Relaxed structures from a DFT study of these cases:
- an O vacancy with added F near the interface of amorphous Al2O3 on β-Ga2O3(-201)
- an O vacancy near the interface of amorphous Al2O3 on β-Ga2O3(-201)

They can include metastable forms and reference structures, such as a clean host or a free molecule. Learned potentials proposed many of the starting structures, and made any amorphous part.

A periodic cell (Al48FGa60O162, charge +1), relaxed in r2SCAN:
271
Lattice="10.5862 0 0 0.3246 10.5813 0 0 0 25.3893" pbc="T T T"
Al 0.422 9.954 0.039
Ga 5.91 8.709 0.119
Ga 3.642 6.673 0.225
Ga 7.789 0.158 0.449
Ga 9.841 2.266 0.358
Ga 1.655 4.242 0.453
O 3.347 4.864 0.808
O 5.416 6.958 0.766
O 7.567 9.072 1.013
O 0.953 2.673 1.078
O 0.366 5.524 1.079
O 4.721 9.967 1.105
O 9.556 0.481 1.18
O 6.165 4.037 1.188
O 8.348 6.141 1.176
O 6.62 1.449 1.275
O 3.841 1.921 1.251
O 2.57 7.708 1.281
O 10.455 8.502 1.306
O 1.811 10.441 1.315
O 8.758 3.401 1.391
Ga 6.42 5.9 2.023
Ga 4.307 3.776 2.095
Ga 2.046 1.612 2.242
Ga 8.657 8.032 2.189
Ga 3.178 9.285 2.176
Ga 1.008 7.195 2.256
Ga 5.033 0.803 2.432
Ga 7.237 2.911 2.512
Ga 9.347 4.955 2.496
Ga 10.816 10.119 2.639
O 4.905 5.327 3.122
O 7.087 7.371 3.147
O 2.731 3.226 3.156
O 3.289 0.39 3.305
O 5.476 2.53 3.347
O 9.87 6.723 3.264
O 7.645 4.64 3.376
O 2.049 6.038 3.426
O 4.263 8.194 3.412
O 1.464 8.838 3.409
O 9.226 9.456 3.443
O 0.602 1.084 3.487
O 6.435 10.258 3.499
O 8.309 1.767 3.596
O 10.499 3.928 3.559
Ga 3.757 6.506 3.968
Ga 5.96 8.542 4.02
Ga 1.633 4.367 4.076
Ga 7.768 0.107 4.163
Ga 9.988 2.269 4.162
Ga 9.753 6.879 5.142
Ga 3.191 0.518 5.167
Ga 5.374 2.643 5.211
Ga 7.56 4.763 5.229
Ga 1.38 8.951 5.256
O 4.896 0.95 5.718
O 9.27 5.2 5.73
O 0.852 7.272 5.74
O 3.069 9.425 5.749
O 7.076 3.072 5.755
O 4.221 3.844 5.938
O 1.489 4.486 5.938
O 6.406 5.964 5.942
O 3.663 6.605 5.868
O 8.607 8.056 5.944
O 5.86 8.708 5.899
O 7.686 0.256 6
O 2.06 1.717 5.962
O 9.87 2.388 6.005
O 10.791 10.167 5.976
Ga 4.855 5.38 6.944
Ga 4.102 8.348 6.947
Ga 0.506 1.131 6.987
Ga 8.11 2.022 7.024
Ga 2.682 3.251 6.975
Ga 10.294 4.139 6.997
Ga 1.903 6.23 6.962
Ga 7.056 7.486 6.958
Ga 9.236 9.584 6.986
Ga 6.259 10.478 6.981
O 9.326 0.77 8.006
O 6.553 1.438 8.009
O 0.928 2.895 7.996
O 8.738 3.567 8.018
O 3.115 5.018 7.985
O 0.356 5.655 8.007
O 5.287 7.12 7.973
O 2.533 7.774 7.957
O 7.468 9.222 7.99
O 4.721 9.885 7.98
O 1.549 0.06 8.212
O 3.732 2.188 8.201
O 5.902 4.317 8.205
O 8.092 6.419 8.21
O 10.277 8.518 8.217
Ga 3.247 0.504 8.756
Ga 5.413 2.644 8.786
Ga 7.585 4.757 8.804
Ga 9.785 6.843 8.791
Ga 1.39 8.956 8.768
Ga 5.203 7.238 9.839
Ga 9.226 0.895 9.863
Ga 0.819 3.029 9.856
Ga 3.011 5.138 9.854
Ga 7.379 9.345 9.852
O 0.337 1.343 10.413
O 2.521 3.455 10.405
O 4.703 5.572 10.432
O 6.892 7.668 10.425
O 9.068 9.793 10.42
O 3.151 0.63 10.617
O 8.073 2.099 10.633
O 5.328 2.764 10.649
O 10.246 4.223 10.63
O 1.854 6.325 10.649
O 4.036 8.428 10.6
O 1.283 9.078 10.629
O 6.223 10.56 10.602
O 7.501 4.878 10.672
O 9.689 6.971 10.658
Ga 1.389 0.264 11.624
Ga 6.518 1.514 11.633
Ga 2.49 7.856 11.639
Ga 4.675 9.971 11.6
Ga 3.567 2.399 11.655
Ga 8.702 3.641 11.655
Ga 5.734 4.512 11.7
Ga 0.293 5.747 11.674
Ga 7.927 6.611 11.708
Ga 10.117 8.719 11.658
O 2.026 1.789 12.642
O 2.922 9.595 12.65
O 10.746 10.264 12.634
O 4.778 1.164 12.695
O 6.969 3.281 12.737
O 4.168 3.94 12.665
O 6.365 6.043 12.707
O 8.565 8.154 12.668
O 7.555 0.441 12.844
O 9.747 2.57 12.844
O 9.154 5.388 12.778
O 0.715 7.509 12.761
O 5.715 8.902 12.816
O 1.332 4.666 12.852
O 3.498 6.83 12.926
Ga 9.261 0.885 13.343
Ga 0.862 2.985 13.385
Ga 3.005 5.137 13.443
Ga 5.196 7.256 13.435
Ga 7.4 9.338 13.392
Al 2.864 9.709 14.416
Al 4.721 1.208 14.49
Al 6.936 3.359 14.528
Al 9.19 5.453 14.6
Al 0.601 7.613 14.565
O 4.524 10.15 14.919
O 6.348 1.739 15.008
O 1.368 0.207 15.15
O 8.588 3.834 15.11
O 0.238 5.948 15.117
O 2.216 8.196 15.1
O 9.147 0.961 15.193
O 0.79 2.885 15.22
O 5.714 4.5 15.223
O 7.316 9.481 15.243
O 3.583 2.309 15.317
O 2.93 5.038 15.256
O 8.074 6.65 15.316
O 5.398 7.358 15.275
O 10.046 8.732 15.383
Al 6.48 6.062 15.899
Al 1.929 1.695 15.991
Al 7.377 0.632 16.067
Al 4.112 3.877 16.08
Al 5.623 9.035 16.142
Al 9.72 2.67 16.224
Al 10.584 10.318 16.169
Al 1.416 5.124 16.427
Al 8.522 8.269 16.408
Al 2.425 8.24 16.879
O 5.733 0.087 17.135
O 0.207 1.297 17.139
O 8.025 2.175 17.117
O 4.036 8.978 17.148
O 10.546 4.133 17.192
O 8.794 10.151 17.22
O 1.591 6.736 17.348
O 6.806 8.044 17.322
O 2.725 4.139 17.411
O 6.963 5.244 17.383
O 1.117 9.361 17.444
O 2.716 1.067 17.503
O 5.168 3.474 17.713
O 9.371 7.183 17.695
Al 4.131 0.072 17.99
Al 7.043 3.422 18.075
Al 1.268 0.309 18.259
Al 8.234 5.968 18.355
Al 7.757 0.516 18.693
Al 3.847 4.082 18.736
Al 0.387 7.412 18.674
Al 10.232 4.123 18.911
O 8.486 4.268 18.965
Al 6.621 8.271 19.09
O 6.74 1.964 19.238
F 3.045 9.933 19.191
O 10.673 5.759 19.564
O 4.631 0.521 19.703
O 4.177 5.548 19.658
O 7.495 6.819 19.713
O 1.972 7.753 19.746
O 4.917 8.317 19.692
O 7.564 9.639 19.672
O 0.713 0.196 19.913
O 9.073 0.798 19.893
O 0.427 2.926 19.923
O 10.233 8.599 19.931
O 3.476 2.943 20.04
Al 3.578 7.157 20.092
Al 5.281 2.096 20.336
Al 4.283 9.762 20.674
Al 1.926 3.111 20.846
Al 8.954 9.607 20.923
Al 10.433 1.405 20.986
O 5.824 3.754 21.004
Al 1.114 9.005 20.978
Al 4.999 5.32 21.346
Al 0.295 5.839 21.311
Al 7.945 6.508 21.395
O 1.639 4.694 21.694
O 2.786 9.481 21.746
O 4.023 6.875 21.791
O 1.502 1.82 21.94
O 9.201 5.264 21.851
O 8.593 8.052 21.942
O 10.481 10.262 21.948
O 5.38 1.547 22.044
O 6.356 6.29 22.06
O 0.796 7.366 22.051
O 5.387 9.373 22.052
O 9.397 2.244 22.259
O 8.05 10.579 22.303
Al 6.056 0.076 22.742
Al 5.577 3.179 22.827
O 4.259 4.438 22.777
Al 5.4 7.692 22.795
Al 8.833 3.788 22.931
Al 2.619 4.786 23.195
Al 9.161 0.659 23.255
Al 3.054 9.436 23.54
O 7.154 3.755 23.552
Al 1.686 1.729 23.686
Al 8.569 8.289 23.711
Al 0.918 7.385 23.792
O 6.844 8.013 23.958
O 3.007 0.554 24.095
O 2.024 3.415 24.143
O 2.142 6.152 24.226
O 4.203 8.177 24.176
O 9.8 7.044 24.268
O 1.474 8.979 24.26
O 0.178 1.045 24.352
O 9.735 4.157 24.416
O 9.35 9.737 24.408
O 5.231 2.454 24.46
O 6.128 10.516 24.499
O 8.208 1.671 24.679
Al 4.436 0.991 25.159
Al 6.79 2.895 25.2
Al 9.542 5.652 25.324

A periodic cell (Al48FGa60O162, charge +1), relaxed in r2SCAN:
271
Lattice="10.5862 0 0 0.3246 10.5813 0 0 0 25.3893" pbc="T T T"
Al 0.465 9.996 0.025
Ga 5.984 8.738 0.138
Ga 3.691 6.707 0.224
Ga 9.888 2.302 0.34
Ga 7.825 0.205 0.404
Ga 1.701 4.272 0.467
O 3.388 4.907 0.811
O 5.463 6.989 0.769
O 7.628 9.128 1.023
O 0.993 2.703 1.075
O 0.421 5.564 1.064
O 8.41 6.179 1.148
O 4.783 10.002 1.102
O 9.6 0.515 1.156
O 3.896 1.964 1.249
O 6.207 4.082 1.183
O 6.664 1.492 1.26
O 2.617 7.745 1.274
O 10.496 8.537 1.295
O 1.857 10.474 1.308
O 8.784 3.432 1.362
Ga 6.452 5.925 2.022
Ga 4.346 3.805 2.092
Ga 2.083 1.637 2.237
Ga 1.048 7.228 2.242
Ga 8.7 8.064 2.18
Ga 3.224 9.317 2.169
Ga 5.076 0.828 2.429
Ga 7.271 2.934 2.499
Ga 9.375 4.987 2.47
Ga 10.849 10.148 2.625
O 4.939 5.351 3.13
O 7.126 7.396 3.138
O 2.76 3.255 3.15
O 3.322 0.415 3.299
O 5.51 2.553 3.345
O 9.9 6.748 3.255
O 7.678 4.665 3.364
O 2.076 6.064 3.421
O 4.294 8.217 3.414
O 1.494 8.864 3.402
O 9.267 9.482 3.446
O 0.633 1.111 3.482
O 10.521 3.954 3.545
O 6.465 10.282 3.507
O 8.339 1.792 3.59
Ga 3.784 6.529 3.966
Ga 5.994 8.561 4.018
Ga 1.655 4.394 4.069
Ga 7.803 0.13 4.158
Ga 10.017 2.295 4.155
Ga 9.759 6.886 5.132
Ga 3.199 0.522 5.162
Ga 5.384 2.65 5.207
Ga 7.569 4.771 5.218
Ga 1.384 8.959 5.247
O 4.901 0.958 5.72
O 9.276 5.208 5.728
O 0.856 7.28 5.738
O 7.083 3.081 5.754
O 3.072 9.431 5.75
O 4.224 3.84 5.944
O 1.494 4.489 5.933
O 6.409 5.96 5.946
O 3.667 6.608 5.87
O 8.607 8.055 5.945
O 5.865 8.711 5.9
O 7.69 0.261 5.999
O 2.063 1.714 5.967
O 9.876 2.393 6.001
O 10.794 10.167 5.982
Ga 4.854 5.377 6.944
Ga 4.098 8.347 6.946
Ga 0.506 1.131 6.987
Ga 8.107 2.022 7.02
Ga 2.681 3.248 6.975
Ga 10.291 4.139 6.994
Ga 1.899 6.23 6.96
Ga 7.055 7.484 6.958
Ga 9.234 9.584 6.986
Ga 6.256 10.476 6.978
O 9.317 0.767 8.007
O 6.549 1.435 8.013
O 0.919 2.891 7.998
O 8.733 3.564 8.02
O 3.105 5.01 7.987
O 0.352 5.653 8.007
O 5.277 7.111 7.976
O 2.528 7.772 7.96
O 7.458 9.218 7.992
O 4.717 9.882 7.985
O 1.539 0.056 8.223
O 3.72 2.181 8.213
O 5.889 4.31 8.216
O 8.08 6.412 8.218
O 10.265 8.513 8.223
Ga 3.238 0.495 8.765
Ga 5.402 2.634 8.793
Ga 7.574 4.749 8.807
Ga 9.775 6.835 8.792
Ga 1.379 8.95 8.769
Ga 5.168 7.211 9.841
Ga 9.188 0.875 9.861
Ga 0.783 3.005 9.858
Ga 2.979 5.105 9.855
Ga 7.338 9.326 9.855
O 0.298 1.321 10.421
O 2.484 3.427 10.418
O 4.666 5.547 10.444
O 6.854 7.647 10.432
O 9.027 9.774 10.425
O 3.114 0.602 10.632
O 8.031 2.068 10.648
O 10.202 4.197 10.627
O 3.998 8.394 10.615
O 1.249 9.052 10.634
O 6.175 10.531 10.62
O 5.287 2.734 10.661
O 7.463 4.852 10.679
O 1.82 6.284 10.662
O 9.658 6.945 10.663
Ga 1.343 0.235 11.63
Ga 6.463 1.489 11.647
Ga 2.449 7.819 11.643
Ga 4.63 9.938 11.619
Ga 3.518 2.362 11.672
Ga 8.66 3.615 11.658
Ga 5.689 4.48 11.711
Ga 0.251 5.709 11.677
Ga 7.882 6.581 11.711
Ga 10.075 8.688 11.657
O 10.693 10.24 12.634
O 4.713 1.133 12.74
O 1.976 1.751 12.663
O 4.121 3.904 12.676
O 6.318 6.012 12.716
O 8.518 8.125 12.664
O 2.874 9.555 12.664
O 6.916 3.242 12.754
O 9.102 5.353 12.788
O 0.68 7.472 12.763
O 5.66 8.865 12.84
O 7.486 0.41 12.851
O 9.697 2.55 12.853
O 1.271 4.617 12.866
O 3.44 6.795 12.956
Ga 9.192 0.866 13.315
Ga 0.812 2.938 13.421
Ga 2.947 5.092 13.444
Ga 5.145 7.214 13.448
Ga 7.351 9.303 13.39
Al 2.814 9.639 14.425
Al 4.627 1.171 14.547
Al 6.861 3.306 14.545
Al 9.124 5.404 14.611
Al 0.554 7.555 14.562
O 4.461 10.089 14.962
O 1.276 0.111 15.146
O 6.269 1.691 15.06
O 8.512 3.787 15.147
O 10.759 5.903 15.127
O 9.053 0.913 15.167
O 0.687 2.762 15.246
O 5.641 4.457 15.221
O 2.833 4.941 15.248
O 2.151 8.157 15.151
O 7.259 9.439 15.249
O 8 6.603 15.313
O 5.33 7.317 15.302
O 9.958 8.679 15.304
O 3.469 2.219 15.441
Al 6.412 5.998 15.898
Al 10.533 10.258 16.04
Al 7.341 0.572 16.081
Al 1.757 1.56 16.079
Al 4.029 3.839 16.128
Al 5.573 8.988 16.133
Al 9.652 2.628 16.258
Al 8.461 8.229 16.375
Al 1.368 5.135 16.458
Al 2.299 8.265 16.951
O 0.089 1.174 17.143
O 7.968 2.115 17.182
O 10.53 4.093 17.206
O 3.925 8.959 17.229
O 8.787 10.116 17.227
O 6.042 10.576 17.19
O 1.505 6.737 17.347
O 6.761 8.034 17.334
O 2.714 0.564 17.446
O 6.898 5.232 17.405
O 2.718 4.327 17.49
O 0.856 9.24 17.454
O 5.101 3.498 17.695
O 9.296 7.176 17.678
F 2.477 2.019 17.878
Al 6.965 3.421 18.108
Al 4.563 10.438 18.136
Al 8.161 5.976 18.36
Al 0.317 7.487 18.589
Al 10.902 10.537 18.621
Al 7.734 0.672 18.723
Al 3.894 4.244 18.753
Al 10.228 4.179 18.931
O 8.471 4.296 18.969
Al 6.693 8.367 19.086
O 6.628 1.999 19.258
O 9.272 0.785 19.632
O 4.301 5.714 19.625
O 10.685 5.855 19.551
O 2.127 7.98 19.619
O 4.937 8.596 19.618
O 7.491 6.887 19.728
O 7.596 9.745 19.687
O 4.351 0.584 19.75
O 10.325 8.833 19.762
O 1.153 0.216 19.897
O 0.471 3.006 19.931
Al 3.677 7.314 20.048
O 3.537 3.119 20.073
Al 5.211 2.195 20.334
Al 1.969 3.188 20.84
Al 10.624 1.388 20.91
Al 1.29 9.183 20.862
Al 9.03 9.668 20.901
Al 4.417 9.858 20.885
O 5.854 3.839 21.009
Al 5.07 5.424 21.345
Al 0.353 5.91 21.292
Al 8.013 6.561 21.398
O 1.696 4.776 21.691
O 4.167 7.033 21.73
O 9.27 5.319 21.834
O 2.921 9.536 21.812
O 1.617 1.9 21.95
O 8.682 8.114 21.905
O 10.573 10.336 21.861
O 5.393 1.595 22.024
O 0.882 7.463 21.956
O 6.448 6.335 22.104
O 5.596 9.421 22.09
O 9.512 2.281 22.195
O 7.829 0.097 22.253
Al 6.186 0.191 22.762
Al 5.635 3.265 22.805
O 4.325 4.561 22.791
Al 5.522 7.748 22.835
Al 8.923 3.809 22.891
Al 9.27 0.733 23.203
Al 2.672 4.837 23.2
O 7.236 3.798 23.517
Al 3.125 9.491 23.607
Al 1.766 1.788 23.686
Al 0.996 7.454 23.708
Al 8.654 8.334 23.685
O 6.947 8.049 23.993
O 3.089 0.614 24.118
O 2.087 3.474 24.155
O 2.221 6.238 24.186
O 9.891 7.088 24.218
O 4.301 8.243 24.186
O 0.254 1.088 24.331
O 1.533 9.029 24.254
O 5.306 2.525 24.437
O 9.802 4.199 24.394
O 9.426 9.79 24.36
O 5.917 0.006 24.511
O 8.277 1.723 24.65
Al 4.532 1.065 25.158
Al 6.87 2.968 25.177
Al 9.614 5.705 25.29

A periodic cell (Al48FGa60O162, net moment 1 μB), relaxed in r2SCAN:
271
Lattice="10.5862 0 0 0.3246 10.5813 0 0 0 25.3893" pbc="T T T"
Al 0.456 9.936 0.035
Ga 5.956 8.696 0.132
Ga 3.677 6.651 0.212
Ga 9.876 2.265 0.357
Ga 1.671 4.248 0.37
Ga 7.827 0.15 0.478
O 3.36 4.851 0.798
O 5.444 6.947 0.783
O 0.981 2.696 1.073
O 0.392 5.531 1.067
O 7.586 9.08 1.056
O 4.738 9.948 1.119
O 9.595 0.476 1.195
O 3.86 1.915 1.243
O 6.183 4.022 1.188
O 8.374 6.139 1.173
O 6.636 1.433 1.298
O 2.601 7.687 1.274
O 10.481 8.491 1.313
O 1.841 10.428 1.311
O 8.788 3.387 1.411
Ga 6.44 5.888 2.029
Ga 4.319 3.769 2.087
Ga 2.067 1.613 2.223
Ga 1.033 7.175 2.235
Ga 8.682 8.02 2.195
Ga 3.202 9.271 2.171
Ga 5.054 0.79 2.427
Ga 7.253 2.9 2.511
Ga 9.37 4.944 2.481
Ga 10.843 10.108 2.637
O 4.92 5.314 3.127
O 2.757 3.211 3.169
O 7.111 7.357 3.164
O 3.306 0.388 3.302
O 5.489 2.525 3.348
O 9.888 6.713 3.262
O 7.66 4.637 3.371
O 2.064 6.032 3.429
O 4.279 8.186 3.421
O 1.49 8.829 3.407
O 0.627 1.081 3.483
O 9.254 9.446 3.457
O 6.447 10.253 3.518
O 8.323 1.761 3.606
O 10.514 3.926 3.567
Ga 3.773 6.497 3.964
Ga 5.978 8.533 4.02
Ga 1.651 4.358 4.068
Ga 7.788 0.096 4.162
Ga 10.007 2.262 4.154
Ga 9.758 6.881 5.134
Ga 3.194 0.523 5.157
Ga 5.377 2.646 5.205
Ga 7.564 4.767 5.22
Ga 1.387 8.953 5.25
O 4.896 0.956 5.724
O 9.271 5.205 5.731
O 0.854 7.277 5.741
O 7.078 3.078 5.756
O 3.072 9.432 5.752
O 4.226 3.845 5.943
O 1.496 4.488 5.934
O 6.411 5.964 5.945
O 3.667 6.606 5.868
O 8.611 8.056 5.946
O 5.864 8.708 5.902
O 7.69 0.257 6.001
O 2.064 1.718 5.965
O 9.875 2.389 6
O 10.797 10.167 5.977
Ga 4.857 5.383 6.946
Ga 4.105 8.352 6.943
Ga 0.509 1.134 6.987
Ga 8.113 2.025 7.018
Ga 2.684 3.254 6.975
Ga 10.297 4.142 6.989
Ga 1.906 6.232 6.957
Ga 7.058 7.488 6.96
Ga 9.239 9.587 6.987
Ga 6.26 10.481 6.977
O 9.326 0.774 8.004
O 6.554 1.442 8.008
O 0.927 2.901 7.994
O 8.74 3.57 8.015
O 3.114 5.023 7.986
O 0.358 5.657 8.006
O 5.286 7.123 7.973
O 2.535 7.778 7.956
O 7.467 9.226 7.989
O 4.723 9.888 7.983
O 1.55 0.062 8.213
O 3.732 2.191 8.203
O 5.902 4.319 8.208
O 8.094 6.421 8.211
O 10.279 8.52 8.214
Ga 3.247 0.507 8.758
Ga 5.413 2.645 8.788
Ga 7.586 4.76 8.803
Ga 9.787 6.846 8.791
Ga 1.391 8.959 8.769
Ga 5.189 7.252 9.839
Ga 9.213 0.906 9.862
Ga 0.805 3.044 9.853
Ga 2.996 5.152 9.856
Ga 7.362 9.36 9.851
O 0.325 1.356 10.402
O 2.508 3.468 10.398
O 4.69 5.585 10.428
O 6.879 7.68 10.419
O 9.054 9.802 10.408
O 3.136 0.642 10.617
O 8.056 2.113 10.623
O 5.312 2.774 10.65
O 10.232 4.238 10.628
O 1.838 6.341 10.649
O 4.021 8.44 10.602
O 1.269 9.088 10.627
O 6.203 10.576 10.596
O 7.489 4.891 10.669
O 9.681 6.985 10.657
Ga 1.368 0.282 11.624
Ga 6.502 1.526 11.636
Ga 2.471 7.872 11.646
Ga 4.658 9.988 11.605
Ga 3.549 2.414 11.658
Ga 8.686 3.652 11.653
Ga 5.716 4.527 11.702
Ga 0.276 5.765 11.681
Ga 7.91 6.626 11.706
Ga 10.1 8.733 11.659
O 2 1.814 12.632
O 2.9 9.609 12.645
O 10.715 10.286 12.61
O 4.755 1.174 12.702
O 6.952 3.292 12.728
O 4.143 3.962 12.654
O 6.342 6.066 12.698
O 8.545 8.17 12.658
O 7.541 0.45 12.832
O 9.728 2.58 12.837
O 1.318 4.685 12.848
O 9.137 5.405 12.774
O 0.701 7.531 12.779
O 5.702 8.921 12.812
O 3.476 6.845 12.931
Ga 9.242 0.897 13.357
Ga 0.836 3.01 13.387
Ga 5.174 7.28 13.43
Ga 7.386 9.353 13.399
Ga 2.986 5.151 13.458
Al 2.818 9.731 14.412
Al 4.696 1.212 14.505
Al 6.912 3.368 14.523
Al 9.164 5.481 14.6
Al 0.587 7.634 14.597
O 4.477 10.152 14.931
O 6.326 1.751 15.005
O 1.278 0.239 15.051
O 8.562 3.861 15.1
O 0.211 5.964 15.126
O 2.199 8.232 15.135
O 9.097 0.982 15.193
O 0.767 2.934 15.221
O 5.68 4.516 15.167
O 7.297 9.485 15.241
O 3.547 2.335 15.296
O 2.898 5.057 15.267
O 8.04 6.673 15.299
O 5.367 7.376 15.273
O 10.021 8.755 15.395
Al 6.444 6.056 15.848
Al 1.891 1.679 15.919
Al 7.351 0.658 16.098
Al 4.076 3.901 16.09
Al 5.601 9.031 16.147
Al 9.682 2.722 16.243
Al 10.543 10.347 16.186
Al 8.489 8.317 16.419
Al 1.382 5.146 16.463
Al 2.392 8.316 16.93
O 5.712 0.107 17.072
O 0.159 1.358 17.09
O 8.001 2.227 17.127
O 10.497 4.16 17.236
O 4.029 8.972 17.25
O 8.762 10.195 17.235
O 2.705 0.848 17.302
O 1.541 6.795 17.333
O 6.788 8.093 17.338
O 6.883 5.29 17.352
O 2.685 4.207 17.451
O 1.104 9.464 17.455
O 5.104 3.523 17.639
O 9.329 7.226 17.697
Al 4.157 0.096 17.897
Al 6.957 3.433 18.075
Al 1.205 0.515 18.276
Al 8.139 6.027 18.318
Al 0.375 7.447 18.646
Al 3.865 4.167 18.732
Al 7.763 0.606 18.779
Al 10.108 4.188 18.956
O 8.372 4.344 18.956
F 1.803 1.978 19.133
Al 6.611 8.324 19.104
O 6.579 1.96 19.172
O 4.289 5.625 19.624
O 10.641 5.837 19.556
O 4.292 0.484 19.659
O 7.47 6.87 19.713
O 2.064 7.849 19.681
O 4.907 8.395 19.718
O 7.511 9.697 19.702
O 9.05 0.758 19.94
O 10.294 8.695 19.896
O 1.249 10.519 19.919
O 3.612 3.12 20.136
Al 3.625 7.186 20.103
O 0.103 3.117 20.182
Al 5.216 2.142 20.322
Al 1.874 3.005 20.643
Al 4.382 9.75 20.801
Al 8.974 9.713 20.907
Al 10.36 1.391 20.985
O 5.919 3.757 21.05
Al 1.197 8.991 20.984
Al 5.057 5.311 21.344
Al 0.33 5.767 21.294
Al 7.988 6.525 21.376
O 1.706 4.657 21.602
O 4.079 6.877 21.794
O 2.87 9.444 21.777
O 1.504 1.775 21.853
O 9.225 5.267 21.864
O 8.65 8.075 21.893
O 5.363 1.51 22.003
O 0.847 7.332 21.998
O 10.517 10.267 21.962
O 6.415 6.288 22.071
O 5.486 9.349 22.108
O 9.4 2.21 22.347
O 8.079 10.558 22.375
Al 6.095 0.099 22.784
Al 5.62 3.176 22.808
O 4.325 4.46 22.806
Al 5.465 7.657 22.825
Al 8.861 3.78 22.934
Al 2.651 4.736 23.111
Al 9.202 0.646 23.288
Al 1.697 1.702 23.597
O 7.189 3.745 23.578
Al 3.091 9.404 23.571
Al 0.949 7.349 23.745
Al 8.607 8.314 23.659
O 6.901 7.993 23.986
O 3.026 0.536 24.078
O 2.047 3.378 24.086
O 2.145 6.089 24.188
O 9.831 7.049 24.236
O 4.24 8.14 24.193
O 1.504 8.937 24.255
O 0.225 1.024 24.363
O 5.267 2.423 24.436
O 9.767 4.161 24.429
O 9.392 9.723 24.437
O 6.139 10.5 24.528
O 8.233 1.656 24.723
Al 4.447 0.988 25.148
Al 6.811 2.883 25.194
Al 9.567 5.673 25.308
